Relaxed structures from a DFT study of these cases:
- Mo(CO)6 adsorbed on a full inhibitor layer of 2,2,6,6-tetramethyl-3,5-heptanedione (enol) (bound by Hthd + OH* → C11H19O2* + H2O; 1.4 per nm²) on amorphous SiO2 with 4.1 OH per nm²
- the reaction Mo(CO)6 → Mo(CO)5* + CO at a full inhibitor layer of 2,2,6,6-tetramethyl-3,5-heptanedione (enol) (bound by Hthd + OH* → C11H19O2* + H2O; 1.4 per nm²) on amorphous SiO2 with 4.1 OH per nm²
- the reaction [C11H19O2]* + Mo(CO)6 → [C11H19O2]Mo(CO)5* + CO at a full inhibitor layer of 2,2,6,6-tetramethyl-3,5-heptanedione (enol) (bound by Hthd + OH* → C11H19O2* + H2O; 1.4 per nm²) on amorphous SiO2 with 4.1 OH per nm²
- Mo(CO)6 adsorbed on a full inhibitor layer of 2,2,6,6-tetramethyl-3,5-heptanedione (enol) (bound by Hthd + OH* → C11H19O2* + H2O; 1.4 per nm²), less one molecule per cell, on amorphous SiO2 with 4.1 OH per nm²
- the reaction Mo(CO)6 → Mo(CO)5* + CO at a full inhibitor layer of 2,2,6,6-tetramethyl-3,5-heptanedione (enol) (bound by Hthd + OH* → C11H19O2* + H2O; 1.4 per nm²), less one molecule per cell, on amorphous SiO2 with 4.1 OH per nm²
- the reaction [C11H19O2]* + Mo(CO)6 → [C11H19O2]Mo(CO)5* + CO at a full inhibitor layer of 2,2,6,6-tetramethyl-3,5-heptanedione (enol) (bound by Hthd + OH* → C11H19O2* + H2O; 1.4 per nm²), less one molecule per cell, on amorphous SiO2 with 4.1 OH per nm²

They can include metastable forms and reference structures, such as a clean host or a free molecule. Learned potentials proposed many of the starting structures, and made any amorphous part.

A slab (C17H30MoO67Si29), relaxed in r2SCAN+rVV10 with the first 34 atoms held:
144
Lattice="12.0481 0 0 -0.1842 12.0409 0 0 0 30" pbc="T T F"
H 6.495 8.504 6
H 1.397 2.37 6.221
H 5.891 4.253 6.189
H 11.44 11.547 6.235
O 0.269 11.591 6.618
O 0.771 2.226 6.933
O 8.161 3.645 7.092
H 10.633 4.226 7.212
Si 6.606 3.958 7.436
Si 6.571 8.685 7.449
Si 0.771 0.764 7.654
O 7.192 10.182 7.744
H 2.94 4.14 7.884
Si 9.444 3.98 8.027
O 5.941 2.668 8.148
O 7.549 7.546 8.092
O 5.076 8.57 8.086
O 2.237 0.405 8.21
O 6.488 5.182 8.481
O 9.145 0.083 8.704
O 11.695 0.874 8.784
O 9.067 5.368 8.81
O 3.884 10.753 8.875
O 9.703 2.679 8.951
Si 7.654 6.183 8.968
Si 7.948 10.878 9.001
Si 3.326 0.06 9.346
Si 10.2 1.178 9.301
Si 4.285 9.267 9.312
O 8.806 9.659 9.647
O 2.968 8.441 9.835
O 6.863 11.426 10.101
O 5.329 9.28 10.562
O 2.308 11.819 10.685
Si 2.995 4.285 9.339
O 3.001 5.884 9.468
O 4.475 1.159 9.662
Si 5.365 2.514 9.665
O 4.366 3.733 9.992
O 1.78 3.603 10.179
O 7.316 6.42 10.536
Si 2.858 7.019 10.575
O 6.55 2.636 10.776
O 10.327 1.058 10.898
Si 9.211 9.485 11.213
O 1.425 6.791 11.307
O 10.704 9.984 11.5
O 11.733 3.187 11.647
O 4.146 7.029 11.574
Si 1.295 3.291 11.7
O 9.009 7.965 11.7
Si 7.107 11.485 11.712
O 9.066 3.142 11.815
Si 4.969 8.402 11.909
Si 10.444 2.262 11.989
Si 7.603 2.451 12.001
Si 7.662 7.1 11.95
Si 2.017 0.284 12.136
O 7.912 0.87 12.084
O 8.199 10.376 12.092
O 2.002 1.915 12.232
O 0.342 11.797 12.356
O 6.416 8.01 12.49
O 1.691 4.562 12.672
O 5.865 11.289 12.74
Si 1.2 6.116 12.767
Si 11.45 10.578 12.804
O 3.979 9.242 12.868
O 7.946 6.081 13.171
O 0.303 9.325 13.326
O 2.764 11.612 13.261
O 10.665 1.651 13.44
O 11.734 6.16 13.368
O 7.055 2.847 13.472
O 1.994 7.156 13.752
O 10.427 11.177 13.911
Si 3.392 10.284 13.953
Si 1.21 8.468 14.357
Si 5.959 11.343 14.388
Si 10.22 0.578 14.629
O 5.107 5.239 14.592
Si 8.263 6.55 14.697
O 9.731 7.258 14.707
Si 7.316 1.987 14.846
Si 11.212 6.658 14.838
O 6.206 0.811 14.925
O 8.736 1.206 14.876
O 2.321 9.499 14.904
O 7.161 10.386 14.901
O 4.572 10.734 14.936
H 2.359 1.187 15.003
H 7.11 8.472 15.022
H 1.314 2.579 15.319
O 7.17 7.549 15.329
O 0.174 7.804 15.426
H 7.914 10.754 15.401
O 11.44 1.108 15.679
O 8.34 5.23 15.654
C 5 5.41 15.711
C 2.02 1.882 15.771
O 11.088 5.411 15.882
H 7.469 3.839 16.006
H 9.238 5.054 15.985
H 2.894 2.438 16.117
O 7.103 2.939 16.122
O 9.434 11.4 16.143
H 11.874 5.153 16.373
C 0.124 0.429 16.536
H 2.443 11.372 16.853
C 1.398 1.133 16.956
H 7.885 9.245 17.049
C 10.195 10.922 17.033
C 11.554 11.305 17.114
O 1.572 5.402 17.207
H 10.09 8.137 17.158
O 4.602 8.902 17.312
C 2.701 5.531 17.384
C 4.608 7.768 17.426
C 2.421 0.155 17.538
H 0.25 2.86 17.643
H 3.358 0.682 17.716
Mo 4.679 5.733 17.738
H 0.146 10.817 17.83
C 8.111 9.824 17.942
H 7.576 10.773 17.89
C 0.98 2.15 18.036
C 4.848 3.721 18.131
C 10.315 8.659 18.088
C 9.614 10.025 18.12
C 6.689 5.972 18.177
H 11.399 8.743 18.178
O 4.928 2.616 18.405
H 1.861 2.705 18.366
O 7.772 6.129 18.498
H 1.91 11.78 18.494
H 7.729 9.265 18.798
H 0.545 1.648 18.903
H 9.946 8.052 18.916
C 9.868 10.708 19.477
H 9.414 11.701 19.508
C 4.25 6.046 19.706
H 10.932 10.809 19.695
H 9.417 10.102 20.265
O 3.981 6.227 20.803

A slab (C11H30O61Si29), relaxed in r2SCAN+rVV10 with the first 34 atoms held:
131
Lattice="12.0481 0 0 -0.1842 12.0409 0 0 0 27.5" pbc="T T F"
H 6.495 8.504 6
H 1.397 2.37 6.221
H 5.891 4.253 6.189
H 11.44 11.547 6.235
O 0.269 11.591 6.618
O 0.771 2.226 6.933
O 8.161 3.645 7.092
H 10.633 4.226 7.212
Si 6.606 3.958 7.436
Si 6.571 8.685 7.449
Si 0.771 0.764 7.654
O 7.192 10.182 7.743
H 2.94 4.14 7.884
Si 9.444 3.98 8.027
O 5.941 2.668 8.148
O 7.549 7.546 8.092
O 5.076 8.57 8.086
O 2.237 0.405 8.21
O 6.488 5.182 8.481
O 9.145 0.083 8.704
O 11.695 0.874 8.784
O 9.067 5.368 8.81
O 3.884 10.753 8.875
O 9.703 2.679 8.951
Si 7.654 6.183 8.968
Si 7.948 10.878 9
Si 3.326 0.06 9.347
Si 10.2 1.178 9.301
Si 4.285 9.267 9.312
O 8.806 9.659 9.647
O 2.968 8.441 9.835
O 6.863 11.426 10.101
O 5.329 9.28 10.562
O 2.308 11.819 10.685
Si 3.001 4.287 9.337
O 3.01 5.885 9.461
O 4.474 1.16 9.662
Si 5.366 2.513 9.666
O 4.37 3.734 9.992
O 1.788 3.604 10.179
O 7.322 6.42 10.537
Si 2.859 7.018 10.569
O 6.549 2.63 10.779
O 10.318 1.057 10.899
Si 9.209 9.483 11.213
O 1.418 6.783 11.284
O 10.698 9.998 11.498
O 11.726 3.191 11.617
O 4.143 7.027 11.573
Si 1.287 3.291 11.693
O 9.012 7.965 11.707
Si 7.106 11.482 11.712
O 9.056 3.141 11.819
Si 4.968 8.4 11.909
Si 10.44 2.269 11.979
Si 7.594 2.449 12.011
Si 7.665 7.095 11.957
Si 2.023 0.285 12.138
O 7.902 0.867 12.097
O 8.198 10.374 12.094
O 1.994 1.918 12.24
O 0.347 11.8 12.357
O 6.417 8.007 12.487
O 1.663 4.564 12.673
Si 1.176 6.123 12.747
O 5.868 11.267 12.74
Si 11.438 10.596 12.804
O 3.974 9.237 12.864
O 7.94 6.069 13.173
O 11.704 6.166 13.339
O 0.272 9.336 13.335
O 2.777 11.612 13.257
O 10.688 1.676 13.431
O 7.035 2.849 13.477
O 1.962 7.165 13.731
O 10.418 11.216 13.902
Si 3.387 10.276 13.954
Si 1.183 8.469 14.354
Si 5.967 11.313 14.387
Si 10.248 0.621 14.642
Si 8.222 6.512 14.72
O 9.691 7.231 14.745
Si 11.179 6.647 14.815
O 6.241 0.778 14.918
O 8.767 1.28 14.878
Si 7.311 1.994 14.854
O 2.301 9.499 14.894
O 7.156 10.347 14.93
O 4.579 10.705 14.939
H 7.042 8.409 15.061
H 2.106 1.03 15.16
O 7.104 7.481 15.34
H 7.986 10.725 15.264
O 0.138 7.794 15.41
O 11.542 1.191 15.606
H 0.944 3.16 15.672
O 8.307 5.19 15.67
H 11.776 4.695 15.813
O 11.085 5.364 15.826
H 9.22 4.967 15.914
O 7.042 2.904 16.146
H 7.365 3.823 16.072
O 9.52 11.517 16.112
C 2.348 0.9 16.214
H 3.322 1.358 16.399
H 2.241 11.874 16.429
H 8.868 9.037 16.566
C 1.193 3.057 16.732
C 12.015 0.888 16.787
H 2.16 3.532 16.9
C 1.283 1.57 17.102
C 10.036 11.365 17.263
H 0.448 3.564 17.351
H 10.368 8.662 17.417
H 7.347 10.92 17.419
C 9.344 9.021 17.543
C 11.394 0.006 17.637
H 8.8 8.312 18.17
C 9.324 10.408 18.202
C 7.876 10.897 18.37
C 1.679 1.43 18.57
H 11.635 11.871 18.607
H 2.612 1.97 18.738
H 1.853 0.389 18.844
H 7.846 11.897 18.808
H 7.346 10.214 19.036
H 0.92 1.847 19.236
H 11.013 9.948 19.509
C 9.989 10.323 19.575
H 9.999 11.289 20.085
H 9.425 9.626 20.196

A slab (C17H30MoO67Si29), relaxed in r2SCAN+rVV10 with the first 34 atoms held:
144
Lattice="12.0481 0 0 -0.1842 12.0409 0 0 0 30" pbc="T T F"
H 6.495 8.504 6
H 1.397 2.37 6.221
H 5.891 4.253 6.189
H 11.44 11.547 6.235
O 0.269 11.591 6.618
O 0.771 2.226 6.933
O 8.161 3.645 7.092
H 10.633 4.226 7.212
Si 6.606 3.958 7.436
Si 6.571 8.685 7.449
Si 0.771 0.764 7.654
O 7.192 10.182 7.744
H 2.94 4.14 7.884
Si 9.444 3.98 8.027
O 5.941 2.668 8.148
O 7.549 7.546 8.092
O 5.076 8.57 8.086
O 2.237 0.405 8.21
O 6.488 5.182 8.481
O 9.145 0.083 8.704
O 11.695 0.874 8.784
O 9.067 5.368 8.81
O 3.884 10.753 8.875
O 9.703 2.679 8.951
Si 7.654 6.183 8.968
Si 7.948 10.878 9.001
Si 3.326 0.06 9.346
Si 10.2 1.178 9.301
Si 4.285 9.267 9.312
O 8.806 9.659 9.647
O 2.968 8.441 9.835
O 6.863 11.426 10.101
O 5.329 9.28 10.562
O 2.308 11.819 10.685
Si 2.997 4.285 9.339
O 3.003 5.883 9.467
O 4.475 1.159 9.662
Si 5.362 2.514 9.66
O 4.368 3.733 9.995
O 1.785 3.595 10.177
O 7.316 6.42 10.533
Si 2.856 7.019 10.573
O 6.558 2.634 10.759
O 10.327 1.055 10.897
Si 9.213 9.487 11.215
O 1.419 6.784 11.295
O 10.698 10.004 11.514
O 11.743 3.179 11.649
O 4.143 7.03 11.573
Si 1.304 3.286 11.7
O 9.013 7.965 11.699
Si 7.108 11.483 11.714
O 9.073 3.143 11.803
Si 7.664 7.1 11.948
Si 4.97 8.401 11.911
Si 10.45 2.257 11.989
Si 7.613 2.452 11.975
Si 2.03 0.28 12.143
O 7.912 0.871 12.087
O 8.196 10.373 12.095
O 2.014 1.914 12.24
O 0.354 11.8 12.372
O 6.421 8.013 12.485
O 1.702 4.563 12.665
Si 1.199 6.115 12.759
Si 11.445 10.593 12.822
O 5.879 11.29 12.758
O 3.989 9.243 12.873
O 7.938 6.068 13.158
O 0.284 9.328 13.337
O 2.791 11.612 13.257
O 10.653 1.652 13.439
O 7.046 2.858 13.441
O 11.738 6.128 13.372
O 1.987 7.166 13.733
O 10.434 11.204 13.934
Si 3.4 10.281 13.962
O 4.898 5.265 14.212
Si 1.203 8.469 14.357
Si 5.971 11.336 14.406
Si 10.246 0.607 14.676
C 4.332 4.401 14.661
Si 8.244 6.534 14.69
O 9.718 7.23 14.697
Si 7.317 1.995 14.802
Si 11.202 6.643 14.832
O 6.22 0.819 14.929
O 8.755 1.285 14.907
O 2.314 9.504 14.897
O 7.18 10.403 14.949
O 4.588 10.72 14.949
H 2.104 1.341 15.065
H 7.084 8.438 15.089
O 7.141 7.5 15.333
O 0.166 7.787 15.414
H 7.973 10.784 15.365
O 11.511 1.222 15.631
O 8.341 5.194 15.626
H 0.765 3.257 15.826
H 7.469 3.94 15.847
H 9.251 5.026 15.938
O 11.05 5.404 15.885
O 7.058 3.044 16.022
C 2.405 1.159 16.097
H 11.778 4.802 16.069
O 9.519 11.536 16.147
H 2.655 0.104 16.22
H 3.306 1.746 16.292
H 9.089 8.916 16.467
C 0.053 0.797 16.723
C 1.003 3.077 16.878
C 1.297 1.582 17.077
H 1.886 3.657 17.143
C 10.172 11.229 17.202
H 10.625 8.564 17.265
C 9.591 8.871 17.43
H 0.171 3.392 17.516
H 7.493 10.69 17.472
C 11.427 11.799 17.473
H 9.093 8.117 18.042
O 5.247 0.06 18.072
C 5.797 1.065 18.09
C 9.528 10.23 18.146
C 4.915 3.86 18.17
O 3.933 4.452 18.211
Mo 6.712 2.895 18.285
C 8.062 10.608 18.396
H -0.105 11.524 18.374
C 1.757 1.331 18.511
C 8.58 2.143 18.586
C 7.534 4.731 18.62
H 2.072 0.297 18.66
H 2.619 1.964 18.724
O 9.649 1.811 18.848
O 7.983 5.748 18.901
H 7.984 11.551 18.939
H 7.598 9.83 19.002
H 0.974 1.571 19.233
H 11.273 9.757 19.376
C 10.254 10.132 19.487
H 10.284 11.094 20.003
H 9.717 9.427 20.123
C 6.422 2.748 20.213
O 6.258 2.658 21.351

A slab (C16H30MoO66Si29), relaxed in r2SCAN+rVV10 with the first 34 atoms held:
142
Lattice="12.0481 0 0 -0.1842 12.0409 0 0 0 30" pbc="T T F"
H 6.495 8.504 6
H 1.397 2.37 6.221
H 5.891 4.253 6.189
H 11.44 11.547 6.235
O 0.269 11.591 6.618
O 0.771 2.226 6.933
O 8.161 3.645 7.092
H 10.633 4.226 7.212
Si 6.606 3.958 7.436
Si 6.571 8.685 7.449
Si 0.771 0.764 7.654
O 7.192 10.182 7.744
H 2.94 4.14 7.884
Si 9.444 3.98 8.027
O 5.941 2.668 8.148
O 7.549 7.546 8.092
O 5.076 8.57 8.086
O 2.237 0.405 8.21
O 6.488 5.182 8.481
O 9.145 0.083 8.704
O 11.695 0.874 8.784
O 9.067 5.368 8.81
O 3.884 10.753 8.875
O 9.703 2.679 8.951
Si 7.654 6.183 8.968
Si 7.948 10.878 9.001
Si 3.326 0.06 9.346
Si 10.2 1.178 9.301
Si 4.285 9.267 9.312
O 8.806 9.659 9.647
O 2.968 8.441 9.835
O 6.863 11.426 10.101
O 5.329 9.28 10.562
O 2.308 11.819 10.685
Si 2.997 4.286 9.339
O 3.007 5.884 9.467
O 4.476 1.158 9.662
Si 5.363 2.513 9.661
O 4.368 3.732 9.993
O 1.785 3.598 10.179
O 7.315 6.422 10.533
Si 2.857 7.019 10.574
O 6.559 2.633 10.761
O 10.327 1.054 10.898
Si 9.213 9.486 11.214
O 1.421 6.781 11.297
O 10.699 10.002 11.51
O 11.742 3.178 11.648
O 4.144 7.031 11.576
Si 1.303 3.287 11.701
O 9.012 7.965 11.7
Si 7.109 11.483 11.714
O 9.074 3.142 11.804
Si 7.662 7.101 11.948
Si 4.969 8.404 11.911
Si 10.451 2.256 11.989
Si 7.613 2.452 11.978
Si 2.029 0.281 12.143
O 7.912 0.871 12.088
O 8.197 10.374 12.095
O 2.013 1.915 12.24
O 0.352 11.8 12.37
O 6.42 8.014 12.485
O 1.7 4.56 12.669
Si 1.202 6.113 12.763
Si 11.446 10.591 12.818
O 5.88 11.289 12.758
O 3.988 9.246 12.872
O 7.933 6.067 13.158
O 0.286 9.328 13.333
O 2.789 11.615 13.258
O 10.654 1.65 13.44
O 7.05 2.857 13.444
O 11.74 6.128 13.376
O 1.987 7.169 13.734
O 10.432 11.199 13.93
Si 3.398 10.284 13.962
Si 1.203 8.471 14.356
Si 5.971 11.335 14.406
Si 10.246 0.601 14.673
Si 8.245 6.53 14.689
O 9.716 7.229 14.693
Si 7.32 1.993 14.804
Si 11.202 6.647 14.833
O 6.222 0.816 14.93
O 8.756 1.277 14.907
O 2.312 9.507 14.897
O 7.177 10.397 14.948
O 4.586 10.722 14.948
H 2.088 1.366 15.074
H 7.079 8.431 15.088
O 7.138 7.493 15.331
O 0.164 7.793 15.414
H 7.972 10.777 15.364
O 11.51 1.208 15.633
O 8.345 5.191 15.625
H 0.731 3.258 15.864
H 7.467 3.934 15.853
H 9.253 5.025 15.94
O 11.05 5.413 15.892
O 7.066 3.035 16.029
C 2.395 1.178 16.103
H 11.784 4.824 16.092
O 9.514 11.521 16.145
H 2.659 0.125 16.213
H 3.29 1.771 16.307
H 9.092 8.898 16.467
C 0.045 0.784 16.729
C 0.969 3.068 16.914
C 1.283 1.574 17.091
H 1.841 3.658 17.194
C 10.162 11.216 17.203
H 10.627 8.554 17.272
C 9.591 8.856 17.432
H 7.483 10.667 17.462
C 11.416 11.788 17.479
H 0.128 3.361 17.55
H 9.094 8.1 18.044
O 5.241 0.053 18.074
C 5.799 1.053 18.093
C 4.92 3.841 18.148
C 9.517 10.216 18.145
O 3.935 4.428 18.17
Mo 6.716 2.88 18.291
C 8.049 10.587 18.388
H -0.12 11.515 18.383
C 1.749 1.309 18.521
C 8.579 2.119 18.6
C 7.547 4.713 18.63
H 2.07 0.275 18.656
H 2.609 1.944 18.738
O 9.644 1.781 18.877
O 7.996 5.73 18.91
H 7.963 11.527 18.933
H 7.585 9.804 18.99
H 0.967 1.536 19.248
H 11.258 9.752 19.386
C 10.237 10.124 19.491
H 10.261 11.087 20.004
H 9.699 9.418 20.125
C 6.414 2.738 20.219
O 6.237 2.644 21.355

A slab (C17H30MoO67Si29), relaxed in r2SCAN+rVV10 with the first 34 atoms held:
144
Lattice="12.0481 0 0 -0.1842 12.0409 0 0 0 30" pbc="T T F"
H 6.495 8.504 6
H 1.397 2.37 6.221
H 5.891 4.253 6.189
H 11.44 11.547 6.236
O 0.269 11.591 6.618
O 0.771 2.226 6.933
O 8.161 3.645 7.092
H 10.633 4.226 7.212
Si 6.606 3.958 7.436
Si 6.571 8.685 7.449
Si 0.771 0.764 7.654
O 7.192 10.182 7.744
H 2.94 4.14 7.884
Si 9.444 3.98 8.027
O 5.941 2.668 8.148
O 7.549 7.546 8.092
O 5.076 8.57 8.086
O 2.237 0.405 8.21
O 6.488 5.182 8.481
O 9.145 0.083 8.704
O 11.695 0.874 8.784
O 9.067 5.368 8.81
O 3.884 10.753 8.875
O 9.703 2.679 8.951
Si 7.654 6.183 8.968
Si 7.948 10.878 9.001
Si 3.326 0.06 9.346
Si 10.2 1.178 9.301
Si 4.285 9.267 9.312
O 8.806 9.659 9.647
O 2.968 8.441 9.835
O 6.863 11.426 10.101
O 5.329 9.28 10.562
O 2.308 11.819 10.685
Si 3.016 4.296 9.325
O 3.045 5.894 9.434
O 4.474 1.159 9.66
Si 5.364 2.511 9.664
O 4.374 3.733 9.995
O 1.789 3.618 10.145
O 7.319 6.427 10.531
Si 2.865 7.012 10.553
O 6.546 2.622 10.777
O 10.352 1.096 10.908
O 1.414 6.759 11.237
Si 9.185 9.489 11.227
O 11.745 3.251 11.595
O 4.141 7.02 11.567
O 10.645 10.06 11.567
Si 1.314 3.31 11.666
O 9.002 7.969 11.712
Si 7.088 11.493 11.707
O 9.05 3.174 11.779
Si 10.452 2.351 11.94
Si 4.964 8.395 11.907
Si 7.606 2.443 11.992
Si 7.657 7.086 11.961
Si 2.014 0.282 12.137
O 7.944 0.864 12.054
O 8.155 10.363 12.113
O 1.991 1.917 12.181
O 0.328 11.82 12.41
O 6.41 8.002 12.488
O 1.727 4.57 12.638
Si 1.193 6.115 12.712
O 5.838 11.308 12.715
O 3.96 9.239 12.845
Si 11.401 10.63 12.876
O 7.934 6.041 13.15
O 11.73 6.12 13.305
O 2.765 11.606 13.258
O 10.689 1.83 13.448
O 0.194 9.355 13.407
O 7.082 2.807 13.472
O 1.965 7.199 13.662
Si 3.37 10.261 13.951
O 10.389 11.291 14.002
Si 1.165 8.455 14.35
Si 5.929 11.298 14.369
C 4.863 5.179 14.533
Si 10.227 0.761 14.565
H 1.512 1.167 14.583
H 8.03 10.528 14.605
Si 8.244 6.45 14.704
O 9.73 7.126 14.693
Si 7.275 1.925 14.845
Si 11.219 6.555 14.805
O 6.152 0.77 14.878
O 8.675 1.055 14.857
H 0.586 2.64 14.895
O 2.279 9.49 14.881
O 7.13 10.328 14.886
O 4.567 10.663 14.936
O 3.932 4.908 15.108
H 7.103 8.385 15.113
H 2.332 2.599 15.192
C 1.41 2.02 15.251
O 7.169 7.447 15.35
O 0.17 7.711 15.395
O 8.299 5.097 15.597
O 11.164 5.279 15.802
O 10.984 1.021 15.981
H 7.38 3.773 16.025
O 7.039 2.859 16.113
H 9.114 4.922 16.09
H 11.943 4.958 16.261
H 10.112 8.688 16.538
H 2.502 11.983 16.613
C 12.024 0.622 16.74
C 1.189 1.531 16.68
H 3.306 1.529 17.063
C 2.462 0.848 17.181
H 11.965 3.19 17.308
H 1.673 3.475 17.488
H 0.565 9.007 17.486
C 0.871 2.738 17.586
O 9.55 3.592 17.631
C 9.818 8.582 17.581
C 11.757 11.593 17.568
H 8.777 8.89 17.677
O 5.828 0.583 17.927
H 9.899 7.528 17.858
C 10.58 10.86 17.984
H 0.638 11.282 18.021
O 9.449 11.37 18.009
C 9.258 2.578 18.102
H 2.404 0.589 18.239
C 6.885 0.744 18.334
C 0.107 8.908 18.469
C 10.719 9.428 18.494
H 0.806 2.442 18.634
H 0.107 7.847 18.728
Mo 8.712 1.011 19.243
H 0.733 9.422 19.202
C 10.182 9.37 19.931
H 9.129 9.643 19.961
C 10.476 1.216 20.238
H 10.284 8.351 20.311
C 7.927 2.4 20.366
H 10.737 10.036 20.595
C 7.875 11.775 20.719
O 11.456 1.349 20.82
O 7.47 3.239 21.014
O 7.459 11.21 21.623

A slab (C16H30MoO66Si29), relaxed in r2SCAN+rVV10 with the first 34 atoms held:
142
Lattice="12.0481 0 0 -0.1842 12.0409 0 0 0 30" pbc="T T F"
H 6.495 8.504 6
H 1.397 2.37 6.221
H 5.891 4.253 6.189
H 11.44 11.547 6.236
O 0.269 11.591 6.618
O 0.771 2.226 6.933
O 8.161 3.645 7.092
H 10.633 4.226 7.212
Si 6.606 3.958 7.436
Si 6.571 8.685 7.449
Si 0.771 0.764 7.654
O 7.192 10.182 7.744
H 2.94 4.14 7.884
Si 9.444 3.98 8.027
O 5.941 2.668 8.148
O 7.549 7.546 8.092
O 5.076 8.57 8.086
O 2.237 0.405 8.21
O 6.488 5.182 8.481
O 9.145 0.083 8.704
O 11.695 0.874 8.784
O 9.067 5.368 8.81
O 3.884 10.753 8.875
O 9.703 2.679 8.951
Si 7.654 6.183 8.968
Si 7.948 10.878 9.001
Si 3.326 0.06 9.346
Si 10.2 1.178 9.301
Si 4.285 9.267 9.312
O 8.806 9.659 9.647
O 2.968 8.441 9.835
O 6.863 11.426 10.101
O 5.329 9.28 10.562
O 2.308 11.819 10.685
Si 3.016 4.296 9.325
O 3.045 5.894 9.434
O 4.474 1.159 9.66
Si 5.364 2.511 9.664
O 4.374 3.734 9.994
O 1.79 3.618 10.145
O 7.317 6.428 10.531
Si 2.866 7.011 10.553
O 6.545 2.623 10.779
O 10.351 1.095 10.908
O 1.416 6.758 11.238
Si 9.184 9.487 11.228
O 11.744 3.252 11.591
O 4.142 7.021 11.566
O 10.645 10.055 11.568
Si 1.313 3.31 11.665
O 8.999 7.968 11.714
Si 7.088 11.491 11.708
O 9.049 3.173 11.778
Si 10.452 2.351 11.938
Si 4.96 8.397 11.907
Si 7.606 2.443 11.993
Si 7.652 7.088 11.961
Si 2.012 0.281 12.137
O 7.941 0.864 12.055
O 8.156 10.363 12.112
O 1.987 1.916 12.181
O 0.326 11.816 12.407
O 6.406 8.004 12.49
O 1.725 4.568 12.639
Si 1.195 6.113 12.712
O 5.839 11.304 12.717
O 3.955 9.243 12.842
Si 11.403 10.626 12.875
O 7.918 6.038 13.151
O 11.73 6.119 13.302
O 2.761 11.609 13.261
O 10.691 1.83 13.446
O 0.195 9.35 13.406
O 7.088 2.808 13.477
O 1.965 7.196 13.663
Si 3.367 10.262 13.95
O 10.395 11.288 14.005
Si 1.166 8.452 14.35
Si 5.929 11.296 14.371
Si 10.232 0.759 14.562
H 1.54 1.208 14.591
Si 8.248 6.447 14.702
O 9.731 7.126 14.681
H 8.031 10.554 14.676
Si 7.282 1.92 14.846
Si 11.22 6.555 14.801
O 6.155 0.769 14.877
O 8.678 1.042 14.852
H 0.588 2.661 14.918
O 2.277 9.49 14.882
O 7.123 10.323 14.897
O 4.564 10.664 14.935
H 7.095 8.372 15.112
H 2.332 2.641 15.23
C 1.417 2.048 15.272
O 7.168 7.436 15.351
O 0.171 7.709 15.395
O 8.31 5.091 15.588
O 11.165 5.277 15.798
O 10.991 1.028 15.975
H 7.385 3.766 16.032
O 7.063 2.846 16.122
H 9.126 4.917 16.081
H 11.925 5.005 16.315
H 10.115 8.709 16.51
H 2.504 11.987 16.608
C 12.026 0.625 16.738
C 1.191 1.535 16.692
H 3.308 1.525 17.08
C 2.464 0.844 17.187
H 11.97 3.189 17.334
H 1.675 3.461 17.542
H 0.559 9.005 17.489
C 0.868 2.727 17.616
C 9.812 8.593 17.55
H 8.769 8.897 17.64
C 11.755 11.592 17.561
O 9.555 3.605 17.657
H 9.892 7.535 17.816
O 5.835 0.583 17.922
C 10.573 10.864 17.973
H 0.633 11.277 18.016
O 9.444 11.38 17.994
C 9.258 2.59 18.122
H 2.402 0.572 18.241
C 6.891 0.747 18.33
C 0.091 8.907 18.468
C 10.704 9.431 18.479
H 0.79 2.411 18.657
H 0.087 7.847 18.728
Mo 8.713 1.011 19.25
H 0.711 9.42 19.206
C 10.149 9.363 19.908
H 9.099 9.643 19.929
C 10.478 1.196 20.244
H 10.239 8.34 20.28
C 7.929 2.393 20.383
H 10.701 10.018 20.586
C 7.866 11.772 20.714
O 11.457 1.318 20.831
O 7.472 3.225 21.039
O 7.448 11.199 21.613
